Relaxed surfaces of AsY5Te4 (R-3m)

Miller indices refer to the conventional cell with roughly a = 4.3 Å, c = 52.4 Å. A slab's termination, or an adsorbate's site, needn't be the most stable one. Unless it was free, the lattice is the bulk crystal's, which may come from another functional.

A (1 0 -1 10) slab (3 As, 12 Te and 15 Y atoms), relaxed in RPBE:
30
Lattice="4.3039 0 0 0 22.041 0 0 0 21.8208" pbc="T T F"
Te 2.152 2.468 7.488
Te 2.152 6.938 7.546
Te 2.152 11.43 7.619
Te 2.152 20.048 7.625
As 2.152 15.748 7.812
Y 0 0.266 8.033
Y 0 4.685 8.026
Y 0 9.191 8.032
Y 0 13.843 7.976
Y 0 17.692 8.143
Y 2.152 2.383 10.812
Te 0 0.107 10.935
Te 0 4.593 10.915
Y 2.152 6.818 10.91
Te 0 9.044 10.906
Te 0 13.53 10.886
Y 2.152 15.897 10.869
As 0 17.839 10.91
Y 2.152 11.254 11.008
Y 2.152 19.781 10.952
Y 0 17.985 13.678
Y 0 4.446 13.789
Y 0 8.952 13.795
Y 0 13.371 13.788
Y 0 21.835 13.845
As 2.152 19.93 14.009
Te 2.152 2.207 14.202
Te 2.152 15.63 14.196
Te 2.152 6.699 14.275
Te 2.152 11.169 14.333

A (1 0 -1 10) slab with H added as an adsorbate (6 As, 1 H, 24 Te and 30 Y atoms), relaxed in RPBE with the first 38 atoms held:
61
Lattice="8.6078 0 0 0 22.041 0 0 0 21.8208" pbc="T T F"
Te 2.152 2.468 6.238
Te 6.456 2.468 6.238
Te 2.152 6.938 6.296
Te 6.456 6.938 6.296
Te 2.152 11.43 6.369
Te 6.456 11.43 6.369
Te 2.152 20.048 6.375
Te 6.456 20.048 6.375
As 2.152 15.748 6.562
As 6.456 15.748 6.562
Y 0 13.843 6.726
Y 4.304 13.843 6.726
Y 0 0.266 6.783
Y 4.304 0.266 6.783
Y 0 4.685 6.776
Y 4.304 4.685 6.776
Y 0 9.191 6.782
Y 4.304 9.191 6.782
Y 0 17.692 6.893
Y 4.304 17.692 6.893
Y 2.152 2.383 9.562
Y 6.456 2.383 9.562
Te 0 13.53 9.636
Te 4.304 13.53 9.636
Y 2.152 15.897 9.619
Y 6.456 15.897 9.619
Te 0 0.107 9.685
Te 4.304 0.107 9.685
Te 0 4.593 9.665
Te 4.304 4.593 9.665
Y 2.152 6.818 9.66
Y 6.456 6.818 9.66
Te 0 9.044 9.656
Te 4.304 9.044 9.656
As 0 17.839 9.66
As 4.304 17.839 9.66
Y 2.152 11.254 9.758
Y 6.456 11.254 9.758
Y 2.154 19.789 9.696
Y 6.454 19.789 9.696
Y 0 17.997 12.427
Y 4.304 18 12.426
Y 4.304 9.033 12.544
Y 0 13.426 12.542
Y 4.304 13.411 12.542
Y 4.304 4.484 12.551
Y 0 8.992 12.552
Y 4.304 21.841 12.594
Y 0 21.859 12.6
Y 0 4.481 12.825
As 2.147 19.944 12.755
As 6.461 19.944 12.755
Te 2.184 2.201 12.887
Te 6.424 2.201 12.887
Te 2.184 6.775 12.961
Te 6.424 6.775 12.961
Te 2.155 15.661 12.952
Te 6.453 15.661 12.952
Te 2.141 11.223 13.085
Te 6.466 11.223 13.085
H 0 4.542 14.813

A (1 0 -1 10) slab with H added as an adsorbate (6 As, 1 H, 24 Te and 30 Y atoms), relaxed in RPBE with the first 38 atoms held:
61
Lattice="8.6078 0 0 0 22.041 0 0 0 21.8208" pbc="T T F"
Te 2.152 2.468 6.238
Te 6.456 2.468 6.238
Te 2.152 6.938 6.296
Te 6.456 6.938 6.296
Te 2.152 11.43 6.369
Te 6.456 11.43 6.369
Te 2.152 20.048 6.375
Te 6.456 20.048 6.375
As 2.152 15.748 6.562
As 6.456 15.748 6.562
Y 0 13.843 6.726
Y 4.304 13.843 6.726
Y 0 0.266 6.783
Y 4.304 0.266 6.783
Y 0 4.685 6.776
Y 4.304 4.685 6.776
Y 0 9.191 6.782
Y 4.304 9.191 6.782
Y 0 17.692 6.893
Y 4.304 17.692 6.893
Y 2.152 2.383 9.562
Y 6.456 2.383 9.562
Te 0 13.53 9.636
Te 4.304 13.53 9.636
Y 2.152 15.897 9.619
Y 6.456 15.897 9.619
Te 0 0.107 9.685
Te 4.304 0.107 9.685
Te 0 4.593 9.665
Te 4.304 4.593 9.665
Y 2.152 6.818 9.66
Y 6.456 6.818 9.66
Te 0 9.044 9.656
Te 4.304 9.044 9.656
As 0 17.839 9.66
As 4.304 17.839 9.66
Y 2.152 11.254 9.758
Y 6.456 11.254 9.758
Y 2.152 19.781 9.696
Y 6.456 19.785 9.695
Y 4.314 17.969 12.424
Y 8.598 17.969 12.424
Y 0.116 9.136 12.534
Y 4.187 9.136 12.534
Y 4.325 13.468 12.541
Y 8.587 13.468 12.541
Y 4.683 4.49 12.648
Y 8.228 4.49 12.648
Y 0.044 21.788 12.587
Y 4.26 21.788 12.587
As 6.456 19.913 12.742
Te 6.456 1.92 12.778
As 2.152 19.89 12.771
Te 2.152 2.351 12.871
Te 2.152 6.691 12.943
Te 6.456 7.113 12.86
Te 2.152 15.675 12.959
Te 6.456 15.683 12.975
Te 6.456 11.26 13.065
Te 2.152 11.352 13.149
H 6.456 4.508 13.81

A (1 0 -1 10) slab with H added as an adsorbate (6 As, 1 H, 24 Te and 30 Y atoms), relaxed in RPBE with the first 38 atoms held:
61
Lattice="8.6078 0 0 0 22.041 0 0 0 21.8208" pbc="T T F"
Te 2.152 2.468 6.238
Te 6.456 2.468 6.238
Te 2.152 6.938 6.296
Te 6.456 6.938 6.296
Te 2.152 11.43 6.369
Te 6.456 11.43 6.369
Te 2.152 20.048 6.375
Te 6.456 20.048 6.375
As 2.152 15.748 6.562
As 6.456 15.748 6.562
Y 0 13.843 6.726
Y 4.304 13.843 6.726
Y 0 0.266 6.783
Y 4.304 0.266 6.783
Y 0 4.685 6.776
Y 4.304 4.685 6.776
Y 0 9.191 6.782
Y 4.304 9.191 6.782
Y 0 17.692 6.893
Y 4.304 17.692 6.893
Y 2.152 2.383 9.562
Y 6.456 2.383 9.562
Te 0 13.53 9.636
Te 4.304 13.53 9.636
Y 2.152 15.897 9.619
Y 6.456 15.897 9.619
Te 0 0.107 9.685
Te 4.304 0.107 9.685
Te 0 4.593 9.665
Te 4.304 4.593 9.665
Y 2.152 6.818 9.66
Y 6.456 6.818 9.66
Te 0 9.044 9.656
Te 4.304 9.044 9.656
As 0 17.839 9.66
As 4.304 17.839 9.66
Y 2.152 11.254 9.758
Y 6.456 11.254 9.758
Y 2.16 19.796 9.695
Y 6.456 19.797 9.701
H 1.09 6.76 11.554
Y 0.049 18.016 12.428
Y 4.328 18.021 12.427
Y 4.41 13.349 12.539
Y 0.044 13.387 12.544
Y 4.353 4.58 12.61
Y 0.529 4.914 12.568
Y 0.512 8.591 12.555
Y 4.322 8.856 12.606
Y 0.031 21.898 12.598
Y 4.381 21.92 12.594
Te 6.568 2.351 12.837
As 2.194 19.991 12.755
As 6.496 19.97 12.755
Te 2.22 2.269 12.89
Te 2.208 15.635 12.936
Te 6.631 6.732 12.952
Te 6.573 11.069 12.977
Te 2.232 11.186 13.044
Te 6.503 15.652 12.951
Te 2.571 6.716 14.183

A (1 0 -1 10) slab with OH added as an adsorbate (6 As, 1 H, 1 O, 24 Te and 30 Y atoms), relaxed in RPBE with the first 38 atoms held:
62
Lattice="8.6078 0 0 0 22.041 0 0 0 21.8208" pbc="T T F"
Te 2.152 2.468 6.238
Te 6.456 2.468 6.238
Te 2.152 6.938 6.296
Te 6.456 6.938 6.296
Te 2.152 11.43 6.369
Te 6.456 11.43 6.369
Te 2.152 20.048 6.375
Te 6.456 20.048 6.375
As 2.152 15.748 6.562
As 6.456 15.748 6.562
Y 0 13.843 6.726
Y 4.304 13.843 6.726
Y 0 0.266 6.783
Y 4.304 0.266 6.783
Y 0 4.685 6.776
Y 4.304 4.685 6.776
Y 0 9.191 6.782
Y 4.304 9.191 6.782
Y 0 17.692 6.893
Y 4.304 17.692 6.893
Y 2.152 2.383 9.562
Y 6.456 2.383 9.562
Te 0 13.53 9.636
Te 4.304 13.53 9.636
Y 2.152 15.897 9.619
Y 6.456 15.897 9.619
Te 0 0.107 9.685
Te 4.304 0.107 9.685
Te 0 4.593 9.665
Te 4.304 4.593 9.665
Y 2.152 6.818 9.66
Y 6.456 6.818 9.66
Te 0 9.044 9.656
Te 4.304 9.044 9.656
As 0 17.839 9.66
As 4.304 17.839 9.66
Y 2.152 11.254 9.758
Y 6.456 11.254 9.758
Y 2.157 19.789 9.701
Y 6.451 19.789 9.7
Y 4.303 17.994 12.426
Y 8.607 17.991 12.427
Y 4.301 4.484 12.539
Y 8.606 9.01 12.545
Y 4.302 9.061 12.54
Y 4.302 13.416 12.541
Y 8.606 13.432 12.542
Y 4.303 21.822 12.59
Y 8.606 21.85 12.594
As 2.144 19.937 12.759
As 6.461 19.937 12.76
Te 2.184 2.197 12.857
Te 6.42 2.197 12.857
Te 2.187 6.787 12.937
Te 6.416 6.787 12.937
Te 2.154 15.663 12.955
Te 6.451 15.663 12.955
Y 8.606 4.477 13.076
Te 2.138 11.234 13.092
Te 6.466 11.234 13.092
O 8.604 4.491 15.072
H 8.583 4.507 16.033

A (1 0 -1 10) slab with OH added as an adsorbate (6 As, 1 H, 1 O, 24 Te and 30 Y atoms), relaxed in RPBE with the first 38 atoms held:
62
Lattice="8.6078 0 0 0 22.041 0 0 0 21.8208" pbc="T T F"
Te 2.152 2.468 6.238
Te 6.456 2.468 6.238
Te 2.152 6.938 6.296
Te 6.456 6.938 6.296
Te 2.152 11.43 6.369
Te 6.456 11.43 6.369
Te 2.152 20.048 6.375
Te 6.456 20.048 6.375
As 2.152 15.748 6.562
As 6.456 15.748 6.562
Y 0 13.843 6.726
Y 4.304 13.843 6.726
Y 0 0.266 6.783
Y 4.304 0.266 6.783
Y 0 4.685 6.776
Y 4.304 4.685 6.776
Y 0 9.191 6.782
Y 4.304 9.191 6.782
Y 0 17.692 6.893
Y 4.304 17.692 6.893
Y 2.152 2.383 9.562
Y 6.456 2.383 9.562
Te 0 13.53 9.636
Te 4.304 13.53 9.636
Y 2.152 15.897 9.619
Y 6.456 15.897 9.619
Te 0 0.107 9.685
Te 4.304 0.107 9.685
Te 0 4.593 9.665
Te 4.304 4.593 9.665
Y 2.152 6.818 9.66
Y 6.456 6.818 9.66
Te 0 9.044 9.656
Te 4.304 9.044 9.656
As 0 17.839 9.66
As 4.304 17.839 9.66
Y 2.152 11.254 9.758
Y 6.456 11.254 9.758
Y 2.152 19.787 9.693
Y 6.456 19.78 9.695
Y 0.012 17.977 12.423
Y 4.292 17.977 12.423
Y 4.451 9.188 12.53
Y 8.461 9.188 12.53
Y 0.027 13.489 12.542
Y 4.276 13.489 12.542
Y 4.355 21.784 12.586
Y 8.556 21.784 12.586
Te 2.152 1.907 12.7
Y 0.387 4.477 12.714
Y 3.917 4.477 12.714
As 2.152 19.921 12.743
Te 2.152 7.193 12.798
As 6.456 19.89 12.767
Te 6.456 2.36 12.877
Te 6.456 6.703 12.951
Te 2.152 15.699 12.981
Te 6.456 15.69 12.959
Te 2.152 11.278 13.06
Te 6.456 11.404 13.171
O 2.152 4.476 14.255
H 2.152 5.312 14.757

A (1 0 -1 10) slab (6 As, 24 Te and 30 Y atoms), relaxed in RPBE with the first 38 atoms held:
60
Lattice="8.6078 0 0 0 22.041 0 0 0 21.8208" pbc="T T F"
Te 2.152 2.468 6.238
Te 6.456 2.468 6.238
Te 2.152 6.938 6.296
Te 6.456 6.938 6.296
Te 2.152 11.43 6.369
Te 6.456 11.43 6.369
Te 2.152 20.048 6.375
Te 6.456 20.048 6.375
As 2.152 15.748 6.562
As 6.456 15.748 6.562
Y 0 13.843 6.726
Y 4.304 13.843 6.726
Y 0 0.266 6.783
Y 4.304 0.266 6.783
Y 0 4.685 6.776
Y 4.304 4.685 6.776
Y 0 9.191 6.782
Y 4.304 9.191 6.782
Y 0 17.692 6.893
Y 4.304 17.692 6.893
Y 2.152 2.383 9.562
Y 6.456 2.383 9.562
Te 0 13.53 9.636
Te 4.304 13.53 9.636
Y 2.152 15.897 9.619
Y 6.456 15.897 9.619
Te 0 0.107 9.685
Te 4.304 0.107 9.685
Te 0 4.593 9.665
Te 4.304 4.593 9.665
Y 2.152 6.818 9.66
Y 6.456 6.818 9.66
Te 0 9.044 9.656
Te 4.304 9.044 9.656
As 0 17.839 9.66
As 4.304 17.839 9.66
Y 2.152 11.254 9.758
Y 6.456 11.254 9.758
Y 2.152 19.784 9.702
Y 6.456 19.784 9.701
Y 4.303 17.988 12.426
Y 8.607 17.988 12.426
Y 4.301 4.451 12.541
Y 8.606 4.452 12.541
Y 4.302 8.96 12.546
Y 8.606 8.96 12.546
Y 4.302 13.385 12.539
Y 8.606 13.385 12.539
Y 4.303 21.842 12.596
Y 8.606 21.842 12.596
As 2.151 19.938 12.76
As 6.455 19.938 12.76
Te 2.15 2.212 12.956
Te 6.454 2.212 12.956
Te 2.15 6.706 13.024
Te 6.454 6.706 13.024
Te 2.151 15.639 12.951
Te 6.455 15.639 12.951
Te 2.15 11.18 13.079
Te 6.454 11.18 13.08
